Relaxed structures from a DFT study of a free-standing (112) film of 8 cation layers cut from tetragonal (P42/nmc) ZrO2; indexed on a 3.6 × 3.6 × 5.2 Å cell, with 5 H2O taken up on each face per 37 Å² cell

They can include metastable forms, forms that only their symmetry keeps from distorting, and reference structures, such as a clean host or a free molecule. Many lattices were held, and may come from another functional. Learned potentials proposed many of the starting structures, and made any amorphous part.

A film (20 H, 42 O and 16 Zr atoms), relaxed in r2SCAN+rVV10:
78
Lattice="5.0837 0 0 0 7.2749 0 0 0 34.3" pbc="T T F"
H 0.261 2.302 6.986
O 1.207 2.181 7.121
H 1.289 1.307 7.549
H 2.838 3.171 7.823
H 3.541 0.074 8.243
H 1.06 3.892 8.322
O 3.54 3.152 8.491
H 3.687 2.173 8.65
H 1.336 6.103 8.716
O 1.332 7.113 8.766
H 0.365 0.06 8.929
O 3.914 0.595 8.962
O 1.288 4.546 8.994
H 0.536 2.02 9.666
H 4.912 4.982 9.737
O 1.22 2.051 10.342
O 4.216 5.244 10.387
Zr 2.542 3.977 10.617
Zr 2.629 0.42 10.718
O 3.644 2.299 11.024
O 1.778 5.901 11.165
O 4.128 0.123 12.085
O 1.339 3.736 12.321
Zr 0.13 5.726 12.437
Zr 5.066 2.163 12.49
O 1.529 0.733 12.608
O 3.908 4.165 12.743
O 3.868 1.953 14.137
O 1.325 5.717 14.123
Zr 2.553 4.054 14.281
Zr 2.505 0.405 14.401
O 3.852 6.105 14.461
O 1.312 2.417 14.572
O 3.797 3.912 15.919
O 1.224 0.256 15.993
Zr 5.056 2.279 16.133
Zr 5.015 5.907 16.149
O 1.235 4.313 16.345
O 3.765 0.647 16.351
O 1.229 2.144 17.782
O 3.774 5.751 17.785
Zr 2.512 0.507 18
Zr 2.473 4.154 17.98
O 3.772 2.535 18.142
O 1.252 6.15 18.21
O 3.844 0.371 19.565
Zr 5.047 2.387 19.739
O 1.306 3.964 19.666
Zr 0.008 6.012 19.848
O 1.315 0.827 19.993
O 3.863 4.351 20.011
O 1.349 5.894 21.397
O 4.056 2.063 21.524
Zr 2.517 0.63 21.64
Zr 2.662 4.337 21.69
O 3.864 6.328 21.817
O 1.562 2.667 22.021
O 4.294 4.162 22.974
O 1.094 0.494 23.105
Zr 0.092 2.379 23.417
Zr 5.07 6.089 23.513
O 1.639 4.786 23.748
O 3.76 0.755 23.794
H 2.339 5.055 24.392
H 3.072 0.792 24.467
O 3.798 5.53 25.13
O 1.378 2.179 25.171
H 2.916 2.733 25.214
O 3.879 2.966 25.384
H 3.871 3.977 25.424
H 1.153 0.59 25.474
O 0.985 6.888 25.613
H 3.554 6.187 25.794
H 1.007 2.7 25.892
H 0.297 6.871 26.294
H 3.883 1.519 26.585
O 3.823 0.652 27.032
H 2.906 0.581 27.314

A film (20 H, 42 O and 16 Zr atoms), relaxed in r2SCAN+rVV10:
78
Lattice="5.0837 0 0 0 7.2749 0 0 0 34.4" pbc="T T F"
H 4.705 5.884 7.001
O 3.774 5.796 7.229
H 3.703 4.925 7.666
H 2.196 6.83 7.968
H 1.477 3.733 8.371
H 4.014 0.243 8.468
O 1.502 6.814 8.643
H 3.695 2.452 8.834
H 1.337 5.836 8.789
O 3.686 3.463 8.872
H 4.648 3.697 9.042
O 3.775 0.899 9.134
O 1.106 4.253 9.093
H 4.5 5.635 9.796
H 0.153 1.381 9.87
O 0.853 1.65 10.513
O 3.809 5.672 10.466
Zr 2.502 0.338 10.748
Zr 2.395 4.048 10.844
O 1.393 5.934 11.158
O 3.281 2.267 11.284
O 0.942 3.761 12.259
O 3.707 0.101 12.441
Zr 4.909 2.096 12.568
Zr 5.058 5.804 12.629
O 3.529 4.358 12.734
O 1.138 0.539 12.865
O 3.721 2.071 14.254
O 1.192 5.613 14.266
Zr 2.481 0.408 14.416
Zr 2.527 4.044 14.512
O 1.2 2.456 14.605
O 3.748 6.059 14.682
O 1.256 0.262 16.072
O 3.821 3.907 16.095
Zr 0.004 2.267 16.266
Zr 5.051 5.92 16.276
O 3.812 0.657 16.464
O 1.276 4.298 16.483
O 1.254 2.126 17.901
O 3.799 5.768 17.92
Zr 2.562 0.502 18.109
Zr 2.526 4.157 18.119
O 3.793 2.519 18.288
O 1.272 6.163 18.312
O 3.866 0.367 19.702
O 1.331 3.968 19.781
Zr 0.003 2.381 19.871
Zr 0.049 6.017 19.969
O 1.34 0.814 20.119
O 3.893 4.356 20.131
O 1.39 5.888 21.521
O 4.088 2.068 21.651
Zr 2.557 0.626 21.758
Zr 2.705 4.334 21.817
O 3.905 6.325 21.945
O 1.592 2.666 22.13
O 4.334 4.16 23.101
O 1.137 0.492 23.228
Zr 0.135 2.378 23.541
Zr 0.028 6.087 23.637
O 3.804 0.755 23.919
O 1.679 4.779 23.873
H 2.379 5.049 24.516
H 3.115 0.792 24.59
O 1.424 2.175 25.293
H 2.965 2.732 25.343
O 3.839 5.529 25.252
O 3.927 2.965 25.513
H 1.195 0.59 25.598
H 3.918 3.976 25.552
O 1.028 6.888 25.742
H 3.599 6.186 25.918
H 1.053 2.696 26.014
H 0.335 6.873 26.418
H 3.916 1.51 26.716
O 3.847 0.64 27.155
H 2.92 0.557 27.399

A film (20 H, 42 O and 16 Zr atoms), relaxed in r2SCAN+rVV10:
78
Lattice="5.0837 0 0 0 7.2749 0 0 0 34" pbc="T T F"
O 3.637 5.923 7.002
H 4.588 6.155 7.094
H 1.826 6.577 7.34
H 3.571 5.04 7.398
O 1.043 6.501 7.908
H 3.481 0.244 8.166
H 1.472 3.464 8.216
H 1.132 5.584 8.276
H 3.604 2.485 8.676
O 3.696 3.484 8.767
O 3.399 0.898 8.876
H 4.691 3.652 8.883
O 1.116 4.026 8.914
H 0.013 1.209 9.623
H 4.455 5.812 9.567
O 0.641 1.413 10.343
O 3.796 5.765 10.268
Zr 2.456 0.348 10.646
Zr 2.424 4.099 10.613
O 1.35 5.927 10.875
O 3.165 2.271 11.152
O 0.837 3.747 11.919
O 3.692 0.099 12.312
Zr 4.895 2.072 12.348
Zr 5.051 5.783 12.387
O 3.453 4.428 12.53
O 1.14 0.509 12.67
O 3.715 2.107 14.056
O 1.094 5.544 14.059
Zr 2.488 0.447 14.235
Zr 2.535 4.066 14.345
O 1.189 2.471 14.378
O 3.653 6.046 14.554
O 1.23 0.264 15.857
O 3.836 3.907 15.918
Zr 0.013 2.268 16.061
Zr 5.041 5.915 16.068
O 3.796 0.678 16.259
O 1.291 4.304 16.297
O 1.251 2.127 17.705
O 3.826 5.763 17.742
Zr 2.587 0.518 17.934
Zr 2.533 4.167 17.94
O 3.791 2.527 18.089
O 1.308 6.173 18.138
O 3.965 0.388 19.456
O 1.353 3.966 19.619
Zr 0.011 2.371 19.657
Zr 0.06 5.992 19.769
O 1.44 0.883 19.944
O 3.913 4.334 19.945
O 1.41 5.923 21.332
O 4.171 2.015 21.471
Zr 2.581 0.651 21.61
Zr 2.74 4.361 21.656
O 3.942 6.337 21.693
O 1.704 2.688 22.075
O 4.466 4.167 22.853
O 1.199 0.51 23.124
Zr 0.125 2.338 23.387
Zr 0.094 6.089 23.358
O 3.837 0.673 23.733
O 1.908 5.022 23.66
H 3.177 0.628 24.434
H 2.536 5.227 24.379
O 1.433 2.414 25.085
H 2.943 2.787 25.119
O 4.233 5.541 25.128
O 3.938 2.954 25.236
H 4.03 3.953 25.327
H 1.415 0.856 25.721
H 1.078 2.977 25.781
H 4.149 6.197 25.837
O 1.503 7.213 26.088
H 4.06 1.402 26.602
H 0.72 7.138 26.657
H 3.042 0.286 26.906
O 3.993 0.518 26.998

A film (20 H, 42 O and 16 Zr atoms), relaxed in r2SCAN+rVV10:
78
Lattice="5.0837 0 0 0 7.2749 0 0 0 35.8" pbc="T T F"
H 2.445 5.614 6.987
O 2.575 5.89 7.895
H 2.519 5.067 8.493
H 1.588 6.84 8.935
H 4.479 1.738 9.006
O 4.821 2.646 8.954
H 3.557 6.889 9.038
H 4.035 3.188 9.175
H 1.595 3.509 9.23
O 2.355 4.002 9.579
O 1.29 0.128 9.682
H 0.266 0.035 9.778
O 3.899 7.244 9.875
H 0.575 2.303 10.477
H 4.465 5.574 10.624
O 1.15 2.192 11.27
O 4.452 4.86 11.285
Zr 2.549 0.458 11.484
O 3.64 2.228 11.68
Zr 2.519 3.939 11.682
O 1.842 5.881 12.069
O 4.326 0.052 12.603
Zr 5.024 2.069 13.176
Zr 0.028 5.615 13.269
O 1.267 3.723 13.408
O 1.732 0.923 13.46
O 3.809 3.981 13.526
O 1.261 5.883 14.944
O 4.279 1.539 14.976
O 3.803 6.063 15.107
Zr 2.524 4.188 15.198
Zr 2.487 0.436 15.306
O 1.761 2.394 15.812
O 4.325 3.886 16.316
Zr 5.039 5.848 16.821
Zr 5.042 2.094 16.945
O 1.232 0.248 17.038
O 3.772 0.404 17.196
O 1.789 4.765 17.155
O 1.229 2.395 18.607
O 4.331 5.309 18.647
O 3.774 2.552 18.763
Zr 2.499 0.706 18.856
Zr 2.497 4.226 18.981
O 1.782 6.188 19.485
O 4.303 0.405 19.988
Zr 5.027 2.361 20.496
Zr 5.065 5.886 20.604
O 1.26 4.011 20.695
O 1.738 1.26 20.826
O 3.803 4.19 20.858
O 4.273 1.873 22.342
O 1.265 6.093 22.277
O 3.807 6.35 22.392
Zr 2.568 4.457 22.532
Zr 2.48 0.729 22.626
O 1.782 2.746 23.198
O 4.382 4.191 23.731
O 1.095 0.57 24.122
Zr 5.059 6.133 24.119
Zr 0.004 2.339 24.318
O 3.69 0.604 24.532
O 1.907 5.213 24.516
H 1.922 4.5 25.178
H 3.114 0.492 25.325
O 1.355 2.83 25.927
H 2.806 2.759 26.024
O 3.83 2.666 26.121
O 4.893 6.066 26.223
H 4.133 6.559 26.57
H 1.49 6.878 26.625
O 2.277 0.143 26.846
H 1.937 1.052 26.803
H 1.012 3.179 26.766
H 4.128 3.231 26.867
H 5.049 5.001 27.31
O 0.018 4.179 27.91
H 4.936 4.453 28.813

A film (20 H, 42 O and 16 Zr atoms), relaxed in r2SCAN+rVV10:
78
Lattice="5.0837 0 0 0 7.2749 0 0 0 35.8" pbc="T T F"
H 2.405 5.617 6.985
O 2.567 5.891 7.889
H 2.512 5.069 8.488
H 1.585 6.839 8.933
H 4.476 1.741 9.002
O 4.818 2.65 8.952
H 3.552 6.894 9.031
H 4.033 3.192 9.172
H 1.593 3.51 9.228
O 2.352 4.005 9.576
O 1.286 0.129 9.678
H 0.262 0.037 9.773
O 3.895 7.245 9.869
H 0.571 2.306 10.473
H 4.463 5.574 10.619
O 1.147 2.194 11.266
O 4.449 4.861 11.282
Zr 2.545 0.46 11.479
O 3.636 2.229 11.676
Zr 2.516 3.941 11.679
O 1.839 5.883 12.065
O 4.323 0.053 12.598
Zr 5.02 2.07 13.172
Zr 0.025 5.617 13.266
O 1.264 3.724 13.404
O 1.729 0.924 13.456
O 3.805 3.983 13.523
O 1.259 5.884 14.941
O 4.277 1.54 14.972
O 3.8 6.064 15.103
Zr 2.521 4.189 15.194
Zr 2.484 0.437 15.301
O 1.758 2.395 15.807
O 4.323 3.888 16.311
Zr 5.037 5.849 16.819
Zr 5.039 2.095 16.941
O 1.23 0.249 17.034
O 3.769 0.405 17.192
O 1.788 4.766 17.152
O 1.226 2.397 18.602
O 4.329 5.31 18.644
O 3.771 2.553 18.759
Zr 2.497 0.708 18.851
Zr 2.495 4.227 18.978
O 1.781 6.19 19.481
O 4.301 0.407 19.984
Zr 5.026 2.363 20.492
Zr 5.064 5.888 20.6
O 1.258 4.013 20.692
O 1.736 1.262 20.822
O 3.802 4.193 20.855
O 4.273 1.875 22.339
O 1.263 6.095 22.273
O 3.806 6.352 22.39
Zr 2.567 4.46 22.529
Zr 2.479 0.731 22.623
O 1.782 2.748 23.194
O 4.381 4.193 23.728
O 1.094 0.572 24.119
Zr 5.058 6.136 24.117
Zr 0.005 2.343 24.315
O 3.689 0.609 24.53
O 1.906 5.215 24.513
H 1.922 4.501 25.175
H 3.114 0.497 25.324
O 1.358 2.829 25.923
H 2.808 2.764 26.023
O 3.833 2.673 26.119
O 4.893 6.068 26.22
H 4.133 6.56 26.569
H 1.491 6.882 26.625
O 2.275 0.15 26.847
H 1.934 1.059 26.793
H 1.016 3.184 26.76
H 4.131 3.234 26.867
H 5.064 5.006 27.308
O 0.041 4.184 27.907
H 4.996 4.46 28.815
